Relaxed structures: I4/mmm In(101) on P6/mmm MgB2(10-11)

7 cells of In(101) on 5 of MgB2(10-11), with [12-1] along [10-1-2]; the film is strained by +0.9% and −0.1% in the plane and −0.6% along its normal. The learned potential PET-MAD placed the film on the substrate, for up to three pairs of terminations. DFT then relaxed up to 6 Å on each side of the interface, with the rest of the substrate held and the rest of the film rigid, and the same atoms of each slab alone.

The interface (B60In35Mg30), relaxed in r2SCAN+rVV10:
125
Lattice="0 8.7744 0 -7.6688 -4.3872 0 0 0 38.4" pbc="T T F"
B -7.667 -1.579 7.297
B -4.6 -1.58 7.297
B -6.134 2.808 7.297
B -3.066 2.808 7.297
B -1.532 7.195 7.297
Mg -4.605 0.82 7.427
Mg -1.538 0.82 7.427
Mg -6.139 5.207 7.427
Mg -3.072 5.207 7.427
Mg -0.004 5.207 7.427
B -6.135 -1.13 7.638
B -3.067 -1.13 7.638
B -4.601 3.257 7.638
B -1.533 3.257 7.638
B 0 7.644 7.638
B -6.135 -0.052 9.211
B -3.067 -0.052 9.211
B -4.601 4.335 9.211
B -1.533 4.335 9.211
B 0 8.723 9.211
Mg -4.603 -2.028 9.65
Mg -6.137 2.359 9.65
Mg -3.069 2.359 9.65
Mg -0.002 2.359 9.65
Mg -1.536 6.747 9.65
B -4.601 0.418 9.892
B -1.534 0.418 9.892
B -6.135 4.805 9.892
B -3.068 4.805 9.892
B 0 4.805 9.892
B -6.135 -2.906 11.322
B -4.601 1.482 11.322
B -1.533 1.482 11.322
B -3.067 5.869 11.322
B 0 5.869 11.322
Mg -6.137 -0.434 11.688
Mg -3.07 -0.434 11.688
Mg -4.603 3.953 11.688
Mg -1.536 3.953 11.688
Mg -0.002 8.34 11.688
B -4.601 -2.364 12.016
B -6.135 2.023 12.016
B -3.067 2.023 12.016
B 0 2.023 12.016
B -1.534 6.41 12.016
B -4.601 -1.292 13.425
B -6.135 3.095 13.425
B -3.067 3.095 13.425
B 0 3.095 13.425
B -1.534 7.483 13.425
Mg -6.133 -3.215 13.793
Mg -7.667 1.171 13.79
Mg -4.599 1.172 13.787
Mg -1.531 1.173 13.788
Mg -3.067 5.557 13.793
B -6.131 -0.754 14.156
B -3.064 -0.751 14.156
B -7.666 3.64 14.158
B -4.599 3.639 14.158
B -1.531 3.636 14.156
B -7.665 -4.067 15.579
B -6.134 0.307 15.58
B -3.062 0.313 15.577
B -4.604 4.705 15.585
B -1.538 4.697 15.582
Mg -7.666 -1.612 15.884
Mg -4.6 -1.616 15.881
Mg -6.133 2.775 15.87
Mg -3.063 2.779 15.875
Mg -1.533 7.156 15.875
B -7.668 0.824 16.263
B -4.597 0.824 16.254
B -1.533 0.835 16.267
B -6.136 5.225 16.281
B -3.072 5.221 16.275
B -4.599 1.918 17.727
B -0.003 6.299 17.731
B -6.136 -2.47 17.78
B -1.529 1.92 17.759
B -3.07 6.297 17.762
Mg -3.068 -0.057 18.032
Mg -6.144 -0.036 18.047
Mg -4.625 4.33 18.046
Mg -1.55 4.355 18.04
Mg -0.019 8.713 18.012
B -4.6 -2.019 18.329
B -6.135 2.334 18.257
B -3.072 2.324 18.281
B -0.007 2.356 18.346
B -1.528 6.748 18.302
In -6.558 -3.421 20.571
In -4.581 -0.885 20.648
In -2.646 1.74 20.633
In -5.958 2.174 20.631
In -3.235 4.941 20.636
In -1.409 7.563 20.606
In -0.107 3.797 20.664
In -0.189 5.873 23.128
In -5.542 3.967 23.24
In -6.668 -1.688 23.317
In -1.174 0.28 23.261
In -4.537 0.873 23.28
In -2.309 3.339 23.275
In -3.405 6.508 23.31
In -5.672 -2.928 25.996
In -3.481 -0.421 25.996
In -6.768 0.206 25.996
In -1.29 2.086 25.996
In -4.577 2.713 25.996
In -2.385 5.22 25.996
In -0.194 7.727 25.996
In -7.514 -3.529 28.607
In -5.323 -1.022 28.607
In -3.132 1.485 28.607
In -6.418 2.111 28.607
In -0.94 3.991 28.607
In -4.227 4.618 28.607
In -2.036 7.125 28.607
In -7.161 -1.637 31.303
In -1.684 0.243 31.303
In -4.97 0.87 31.303
In -2.779 3.377 31.303
In -6.066 4.003 31.303
In -0.588 5.884 31.303
In -3.875 6.51 31.303

The strained slab of I4/mmm In(101) alone (In35), relaxed in r2SCAN+rVV10:
35
Lattice="0 8.7744 0 -7.6688 -4.3872 0 0 0 24" pbc="T T F"
In -7.125 -3.055 6.686
In -4.934 -0.548 6.687
In -2.743 1.959 6.685
In -6.029 2.586 6.686
In -0.551 4.467 6.688
In -3.839 5.092 6.686
In -1.648 7.599 6.686
In -3.531 -1.961 9.357
In -6.818 -1.334 9.357
In -1.342 0.548 9.355
In -4.628 1.174 9.356
In -2.436 3.68 9.356
In -5.723 4.308 9.356
In -0.245 6.189 9.356
In -5.372 -2.631 11.988
In -3.181 -0.124 11.988
In -6.467 0.503 11.988
In -0.99 2.384 11.988
In -4.276 3.01 11.988
In -7.563 3.637 11.988
In -2.085 5.517 11.988
In -7.213 -3.232 14.599
In -5.022 -0.725 14.599
In -2.831 1.782 14.599
In -6.118 2.408 14.599
In -0.64 4.289 14.599
In -3.927 4.915 14.599
In -1.736 7.422 14.599
In -3.575 -1.967 17.294
In -6.861 -1.34 17.294
In -1.383 0.54 17.294
In -4.67 1.167 17.294
In -2.479 3.674 17.294
In -5.766 4.301 17.294
In -0.288 6.181 17.294
